Relaxed point defects in Sr3GeO (Pnma)

Each is one defect in a periodic cell, named by the atoms that it adds and removes. Nearby atoms may have rearranged, and its site needn't be the most stable one. Unless it was free, the lattice is the bulk crystal's, which may come from another functional.

One interstitial Sr atom (Ge12O12Sr37), loosely relaxed in r2SCAN+rVV10:
61
Lattice="7.1094 0 -7.1092 0 10.0599 -7.1092 7.1094 10.0599 7.1092" pbc="T T T"
O 7.124 10.083 -14.185
Sr 5.45 10.078 -12.288
Ge 7.131 7.543 -10.723
Ge 7.037 12.542 -10.593
O 10.651 14.996 -10.615
Sr 8.724 9.942 -8.998
Sr 8.789 14.718 -9.011
Sr 5.195 10.462 -8.751
Sr 6.784 7.514 -7.329
O 7.069 4.973 -7.113
Ge 3.555 7.531 -7.114
O 7.089 10.091 -7.091
Ge 10.624 12.557 -7.091
Ge 10.837 17.63 -7.076
Ge 3.564 12.58 -7.015
Sr 7.444 2.509 -6.874
Sr 7.385 12.5 -6.852
Sr 1.903 5.353 -5.442
Sr 8.993 5.389 -5.432
Sr 8.997 9.639 -5.41
Sr 1.89 9.698 -5.442
Sr 8.945 15.569 -5.405
Sr 5.444 4.921 -5.211
Sr 5.438 10.052 -5.216
Sr 12.558 15.188 -5.164
Sr 5.379 14.684 -5.101
Ge 7.08 7.506 -3.894
Sr 10.39 12.695 -3.879
Sr 3.269 2.511 -3.766
Sr 3.272 12.46 -3.738
O 3.532 0.008 -3.531
O 3.547 5.003 -3.549
O 3.548 10.011 -3.544
O 10.654 10.164 -3.515
Ge 7.047 12.576 -3.473
O 10.632 15.136 -3.543
Sr 3.765 7.51 -3.418
Ge 7.107 17.626 -3.44
Sr 10.924 17.63 -3.252
Sr 10.92 7.547 -3.237
Sr 1.609 5.079 -1.908
Sr 8.859 10.515 -1.883
Sr 8.747 15.157 -1.876
Sr 5.193 10.304 -1.653
Sr 5.181 4.751 -1.647
Sr 12.321 10.399 -1.596
Sr 12.29 14.667 -1.628
Sr 5.186 14.802 -1.588
Sr 7.924 7.594 -1.097
Ge 3.159 7.517 -0.234
Sr 6.919 17.62 -0.14
O 7.064 5.35 0
O 7.062 9.773 -0.007
O 7.103 15.077 0.047
Ge 10.554 12.58 0.06
Sr 7.305 12.648 0.266
Sr 5.875 7.533 0.819
Sr 8.985 9.677 1.698
Sr 5.418 10.424 2.014
Ge 7.061 12.603 3.621
Sr 8.745 10.027 5.22

One interstitial Sr atom (Ge12O12Sr37, charge +1, atomic moments summing to 0.3 μB), relaxed in r2SCAN+rVV10:
61
Lattice="7.1094 0 -7.1092 0 10.0599 -7.1092 7.1094 10.0599 7.1092" pbc="T T T"
Ge 7.227 12.504 -10.771
Ge 7.11 7.599 -10.602
Sr 5.524 10.454 -9.265
Sr 8.776 14.752 -9.039
Sr 8.904 10.109 -8.915
Ge 3.404 7.478 -7.259
Sr 6.751 7.555 -7.219
O 7.101 5.056 -7.119
Ge 10.535 12.553 -7.099
O 7.126 15.085 -7.102
Ge 10.7 17.656 -7.065
Sr 7.442 2.535 -7.008
O 6.931 10.066 -6.901
Sr 7.192 12.591 -6.675
Sr 4.376 10.165 -6.32
Sr 9.083 5.349 -5.52
Sr 1.946 5.367 -5.512
Sr 9.254 9.69 -5.542
Sr 9.057 15.457 -5.497
Sr 5.525 4.845 -5.176
Sr 1.424 9.726 -5.184
Sr 12.634 15.193 -5.151
Sr 6.329 9.896 -4.326
Sr 3.574 12.586 -3.958
Sr 10.512 12.611 -3.902
O 3.759 10.064 -3.751
Sr 3.175 2.565 -3.69
O 3.574 5.069 -3.601
O 10.694 10.055 -3.573
O 3.613 15.07 -3.568
O 10.689 15.11 -3.586
Ge 7.153 17.632 -3.556
Ge 7.347 7.242 -3.538
Sr 3.844 7.551 -3.465
Ge 7.148 12.672 -3.355
Sr 10.924 17.63 -3.338
Sr 10.679 7.515 -3.113
Sr 1.624 5.21 -1.938
Sr 8.769 15.098 -1.924
Sr 12.457 10.456 -1.826
Sr 5.226 4.786 -1.663
Sr 8.973 10.328 -1.716
Sr 5.22 14.74 -1.624
Sr 12.283 14.745 -1.634
Sr 5.161 10.443 -1.417
Sr 7.061 7.546 -0.428
Sr 6.845 17.606 -0.297
Ge 3.431 2.711 -0.248
Ge 3.691 7.59 -0.126
O 7.13 10.086 0.024
O 14.179 10.067 -0.038
Ge 10.628 12.6 0.031
O 7.096 15.11 0.025
Sr 7.342 12.615 0.324
Sr 12.249 10.182 1.559
Sr 8.907 9.682 1.757
Sr 5.521 5.315 1.933
Sr 5.532 9.863 1.957
O 10.67 10.105 3.503
Ge 7.035 12.617 3.589
Sr 8.832 9.98 5.247

One interstitial O atom (Ge12O13Sr36, charge -2), relaxed in r2SCAN+rVV10:
61
Lattice="7.1094 0 -7.1092 0 10.0599 -7.1092 7.1094 10.0599 7.1092" pbc="T T T"
Sr 5.652 9.877 -12.094
Ge 7.197 7.501 -10.728
Sr 8.623 10.46 -9.14
Sr 8.708 14.617 -9.064
Sr 4.934 10.353 -8.323
Sr 7.081 7.57 -7.55
O 7.121 0.029 -7.102
O 7.015 5.087 -7.144
Ge 3.646 7.443 -7.119
O 7.221 9.992 -7.102
Ge 10.568 12.594 -7.078
O 7.067 15.056 -7.077
Ge 10.773 17.583 -7.041
Sr 7.105 2.544 -6.787
Sr 6.716 12.442 -6.595
O 4.661 11.059 -6.018
Sr 2.357 10.012 -5.717
Sr 1.971 5.236 -5.558
Sr 9.08 5.231 -5.608
Sr 9.175 9.855 -5.612
Sr 9.024 15.212 -5.526
Sr 12.562 15.353 -5.186
Sr 5.502 5.324 -5.143
Sr 5.764 9.498 -4.86
Sr 3.859 12.47 -4.225
Sr 10.72 12.559 -3.866
Sr 3.635 2.544 -3.786
Ge 6.919 2.55 -3.561
O 3.507 5.094 -3.608
O 3.589 15.046 -3.601
O 10.629 15.086 -3.555
O 3.535 0.022 -3.515
Ge 7.358 7.313 -3.466
O 10.661 10.036 -3.518
Ge 7.248 17.61 -3.524
O 3.559 10.013 -3.435
Ge 7.06 12.601 -3.44
Sr 10.517 7.499 -3.162
Sr 3.324 7.575 -3.165
Sr 10.606 17.639 -3.217
Sr 1.42 4.834 -2.108
Sr 8.68 10.354 -1.966
Sr 8.69 14.872 -1.95
Sr 5.096 4.892 -1.599
Sr 5.147 14.808 -1.631
Sr 12.181 14.833 -1.568
Sr 12.194 10.241 -1.489
Sr 5.059 10.317 -1.474
Ge 3.058 2.864 -0.424
Sr 7.158 7.527 -0.368
Sr 7.13 17.653 -0.248
O 7.126 10.051 0.027
Ge 10.517 12.561 -0.005
O 7.089 15.093 0.001
Ge 3.711 7.577 0.057
Sr 7.131 12.572 0.372
Sr 9.154 9.831 1.563
Sr 5.503 5.464 1.956
Sr 5.56 9.755 2.038
Ge 6.867 12.585 3.534
Sr 8.581 10.402 5.046

One interstitial O atom (Ge12O13Sr36), relaxed in r2SCAN+rVV10:
61
Lattice="7.1094 0 -7.1092 0 10.0599 -7.1092 7.1094 10.0599 7.1092" pbc="T T T"
Sr 5.513 9.788 -12.28
Ge 7.284 7.557 -10.744
O 3.582 10.071 -10.654
Sr 8.755 14.699 -9.057
Sr 8.776 10.363 -9.045
Sr 5.206 10.412 -8.727
Sr 6.993 7.551 -7.61
Ge 10.575 12.545 -7.161
O 7.155 5.056 -7.116
Ge 3.699 7.553 -7.058
O 7.152 10.05 -7.104
O 0.037 10.078 -7.11
Ge 10.808 17.603 -6.981
Sr 7.266 2.544 -6.683
Sr 7.202 12.573 -6.633
Sr 1.977 5.302 -5.525
Sr 9.141 5.532 -5.497
Sr 9.133 9.574 -5.497
Sr 1.964 9.772 -5.5
Sr 9.054 15.389 -5.472
Sr 5.561 5.308 -5.177
Sr 5.549 9.767 -5.175
Sr 12.639 15.405 -5.154
Sr 3.606 2.522 -3.978
Sr 10.769 12.549 -4.021
Sr 3.65 12.605 -4.025
O 3.6 5.034 -3.571
Ge 7.25 7.545 -3.617
O 3.596 10.065 -3.581
Ge 7.288 17.6 -3.561
Ge 7.005 2.499 -3.52
O 10.684 10.074 -3.525
Ge 6.993 12.595 -3.506
O 3.569 15.069 -3.522
O 10.692 15.075 -3.547
Sr 3.556 7.541 -3.238
Sr 10.648 17.602 -3.143
Sr 10.624 7.541 -2.996
Sr 1.65 4.756 -1.947
Sr 8.768 10.448 -1.946
Sr 8.738 14.768 -1.941
Sr 5.224 10.391 -1.661
Sr 5.231 4.688 -1.641
Sr 12.33 10.41 -1.626
Sr 12.295 14.736 -1.61
Sr 5.202 14.762 -1.615
Sr 7.217 7.543 -0.519
Sr 7.081 17.607 -0.391
Ge 3.674 7.547 -0.27
Ge 3.472 2.545 -0.063
O 7.132 5.051 -0.006
O 7.119 10.024 -0.009
Ge 10.56 12.576 -0.029
O 7.13 15.075 0.009
Sr 7.127 12.539 0.463
Sr 9.041 9.758 1.635
O 3.735 7.525 1.699
Sr 5.44 5.514 1.908
Sr 5.422 9.545 1.898
Ge 7.019 12.585 3.603
Sr 8.75 10.358 5.159

One interstitial O atom (Ge12O13Sr36, charge -1, atomic moments summing to 0.5 μB), loosely relaxed in r2SCAN+rVV10:
61
Lattice="7.1094 0 -7.1092 0 10.0599 -7.1092 7.1094 10.0599 7.1092" pbc="T T T"
Sr 5.643 9.82 -12.107
Ge 7.22 7.484 -10.704
O 3.547 10.069 -10.626
Sr 8.641 10.453 -9.123
Sr 8.721 14.63 -9.037
Sr 4.97 10.31 -8.42
Sr 7.119 7.563 -7.537
O 7.062 5.058 -7.128
Ge 3.652 7.474 -7.101
O 7.17 10.007 -7.102
O 0.019 10.079 -7.095
Ge 10.573 12.577 -7.092
O 7.068 15.058 -7.083
Ge 10.775 17.575 -7.036
Sr 7.065 2.529 -6.759
Sr 6.742 12.484 -6.634
O 4.525 11.224 -6.148
Sr 2.262 9.996 -5.696
Sr 9.14 9.862 -5.589
Sr 1.954 5.245 -5.525
Sr 9.047 5.252 -5.528
Sr 9.018 15.208 -5.506
Sr 5.487 5.343 -5.161
Sr 12.571 15.362 -5.18
Sr 5.669 9.578 -4.974
Sr 3.823 12.502 -4.145
Sr 10.743 12.558 -3.877
Sr 3.658 2.527 -3.842
Ge 6.93 2.542 -3.555
O 3.522 5.069 -3.578
O 3.571 15.054 -3.579
Ge 7.295 7.392 -3.491
O 3.557 10.032 -3.475
O 10.657 10.039 -3.521
Ge 7.038 12.603 -3.472
O 10.64 15.078 -3.549
Ge 7.242 17.607 -3.533
Sr 3.349 7.579 -3.172
Sr 10.58 17.615 -3.211
Sr 10.51 7.513 -3.147
Sr 1.497 4.797 -2.042
Sr 8.665 10.363 -1.983
Sr 8.706 14.832 -1.935
Sr 5.158 4.916 -1.636
Sr 5.159 14.815 -1.62
Sr 12.218 14.848 -1.586
Sr 12.192 10.241 -1.495
Sr 5.078 10.291 -1.501
Sr 7.172 7.535 -0.362
Ge 3.202 2.773 -0.276
Sr 7.127 17.632 -0.28
Ge 3.678 7.557 0.049
O 7.123 10.049 0.024
Ge 10.533 12.568 -0.008
O 7.098 15.085 0.008
Sr 7.123 12.564 0.386
Sr 9.152 9.827 1.555
Sr 5.489 5.461 1.95
Sr 5.545 9.744 2.026
Ge 6.92 12.585 3.573
Sr 8.58 10.359 5.036

One Sr vacancy (Ge12O12Sr35, charge -2), relaxed in r2SCAN+rVV10:
59
Lattice="7.1094 0 -7.1092 0 10.0599 -7.1092 7.1094 10.0599 7.1092" pbc="T T T"
Sr 5.558 10.025 -12.338
Ge 7.202 7.631 -10.742
Sr 8.727 10.348 -9.058
Sr 8.722 14.781 -9.049
Sr 5.199 10.386 -8.75
Sr 7.069 7.535 -7.538
O 7.111 5.167 -7.165
Ge 10.578 12.554 -7.161
O 7.125 10.06 -7.095
Ge 3.623 12.591 -7.084
O 7.133 15.099 -7.097
Ge 10.758 17.608 -7.087
Ge 3.627 7.565 -7.04
Sr 7.148 12.57 -6.705
Sr 8.975 5.045 -5.532
Sr 1.924 5.304 -5.499
Sr 9.04 9.733 -5.502
Sr 1.853 10.075 -5.537
Sr 9.067 15.404 -5.488
Sr 5.569 5.1 -5.222
Sr 5.45 9.711 -5.202
Sr 12.638 15.402 -5.124
Sr 3.545 2.52 -3.981
Sr 10.699 12.574 -3.992
Sr 3.721 12.571 -3.884
O 3.525 4.988 -3.567
Ge 7.22 7.496 -3.605
O 3.553 10.067 -3.559
O 10.672 10.063 -3.556
Ge 7.245 17.572 -3.609
O 3.546 0.04 -3.547
Ge 7.015 12.569 -3.499
O 3.562 15.075 -3.547
O 10.696 15.08 -3.536
Ge 7 2.522 -3.446
Sr 3.422 7.507 -3.256
Sr 10.59 7.534 -3.183
Sr 10.697 17.636 -3.129
Sr 8.75 10.34 -1.929
Sr 8.744 14.823 -1.937
Sr 1.597 0.433 -1.85
Sr 1.586 4.562 -1.834
Sr 5.177 4.765 -1.644
Sr 5.155 10.244 -1.611
Sr 12.334 10.487 -1.553
Sr 5.162 14.855 -1.592
Sr 12.333 14.621 -1.533
Sr 7.084 7.531 -0.407
Sr 7.079 17.624 -0.385
O 7.101 19.993 -0.06
Ge 3.655 7.513 0.023
O 7.095 10.024 -0.009
Ge 10.397 12.564 -0.032
O 7.091 15.087 -0.002
Sr 7.098 12.562 0.323
Sr 9.043 9.752 1.644
Sr 5.468 5.329 1.906
Sr 5.513 9.761 1.976
Ge 6.983 12.566 3.483

One Sr vacancy (Ge12O12Sr35, charge +2), relaxed in r2SCAN+rVV10:
59
Lattice="7.1094 0 -7.1092 0 10.0599 -7.1092 7.1094 10.0599 7.1092" pbc="T T T"
O 7.118 10.079 -14.181
Sr 5.61 9.757 -12.15
Ge 7.21 7.466 -10.748
O 3.577 10.058 -10.664
Ge 7.151 12.364 -10.531
Ge 8.377 10.565 -9.361
Sr 5.079 10.248 -8.575
Sr 7.233 7.667 -7.623
O 7.125 5.068 -7.102
Ge 3.665 7.532 -7.1
O 7.148 15.054 -7.123
Ge 10.785 17.511 -7.089
O 6.979 10.057 -6.979
Sr 7.046 12.516 -6.802
Sr 7.103 2.526 -6.744
Sr 9.124 9.786 -5.7
Sr 1.984 5.321 -5.473
Sr 9.084 5.341 -5.536
Sr 2.04 9.796 -5.523
Sr 8.975 15.437 -5.42
Sr 5.457 5.522 -5.209
Sr 5.509 15.326 -5.166
Sr 12.616 15.368 -5.165
Sr 5.615 9.648 -5.004
Sr 3.605 12.534 -4.032
Sr 3.655 2.519 -3.895
Sr 10.749 12.563 -3.784
Ge 7.336 7.435 -3.563
O 3.673 10.083 -3.626
O 10.657 10.07 -3.59
O 10.673 15.082 -3.554
O 3.59 5.063 -3.53
Ge 6.985 12.614 -3.529
O 3.569 15.042 -3.539
Ge 7.234 17.552 -3.521
Sr 10.633 7.56 -3.238
Sr 10.599 17.609 -3.17
Sr 3.277 7.698 -3.011
Sr 8.581 10.277 -2.075
Sr 1.604 4.68 -1.956
Sr 8.742 4.864 -1.949
Sr 8.768 14.834 -1.902
Sr 5.273 14.907 -1.68
Sr 5.138 4.884 -1.582
Sr 12.292 14.904 -1.576
Sr 12.204 10.264 -1.506
Sr 4.825 10.414 -1.448
Sr 7.037 7.587 -0.393
Sr 7.117 17.621 -0.336
Ge 3.42 2.56 -0.094
O 7.062 10.077 -0.013
Ge 10.609 12.578 0
O 7.131 15.079 0.019
Ge 3.791 7.508 0.141
Sr 7.33 12.558 0.371
Sr 9.163 9.772 1.529
Sr 5.636 9.738 2.066
Ge 6.965 12.578 3.558
Sr 8.679 10.347 5.121

One Sr vacancy (Ge12O12Sr35, charge +1, atomic moments summing to 0.4 μB), relaxed in r2SCAN+rVV10:
59
Lattice="7.1094 0 -7.1092 0 10.0599 -7.1092 7.1094 10.0599 7.1092" pbc="T T T"
O 7.116 10.057 -14.167
Sr 5.619 9.68 -12.13
O 10.646 15.048 -10.652
O 3.589 10.056 -10.648
Ge 7.052 12.391 -10.64
Ge 8.283 10.61 -9.455
Sr 8.759 14.72 -9.017
Sr 5.048 10.283 -8.53
Sr 7.319 7.701 -7.713
O 7.11 5.081 -7.127
Ge 3.607 7.523 -7.111
O 7.12 15.036 -7.129
O 6.989 10.033 -6.991
Ge 10.698 12.759 -6.982
Ge 10.856 17.603 -7.002
Sr 6.996 2.518 -6.758
Sr 7.17 12.5 -6.776
Sr 9.204 9.915 -5.788
Sr 2.12 9.971 -5.613
Sr 1.99 5.086 -5.545
Sr 9.04 5.275 -5.494
Sr 9.04 15.278 -5.495
Sr 5.467 5.545 -5.227
Sr 5.481 15.273 -5.175
Sr 12.55 15.301 -5.216
Sr 5.689 9.652 -4.986
Sr 3.718 2.501 -3.913
Sr 3.657 12.5 -3.839
Sr 10.761 12.544 -3.836
O 3.686 10.011 -3.706
O 3.559 5.05 -3.563
O 10.641 10.029 -3.578
Ge 7.195 17.557 -3.586
Ge 7.276 7.406 -3.477
Ge 6.984 12.594 -3.544
O 10.663 15.102 -3.527
Sr 10.53 7.532 -3.231
Sr 3.238 7.66 -3.153
Sr 10.386 17.601 -3.221
Sr 8.562 10.3 -2.083
Sr 1.686 4.565 -1.871
Sr 8.715 14.731 -1.947
Sr 5.175 4.922 -1.617
Sr 5.196 14.923 -1.639
Sr 12.253 14.885 -1.586
Sr 12.174 10.209 -1.512
Sr 4.816 10.269 -1.478
Sr 7.197 17.601 -0.428
Sr 7.095 7.545 -0.321
Ge 3.428 2.565 -0.026
O 7.067 10.04 -0.01
Ge 10.598 12.575 -0.015
O 7.141 15.098 0.01
Ge 3.695 7.439 0.061
Sr 7.006 12.53 0.301
Sr 9.138 9.893 1.502
Sr 5.571 9.754 2.041
Ge 7.011 12.606 3.565
Sr 8.651 10.398 5.095
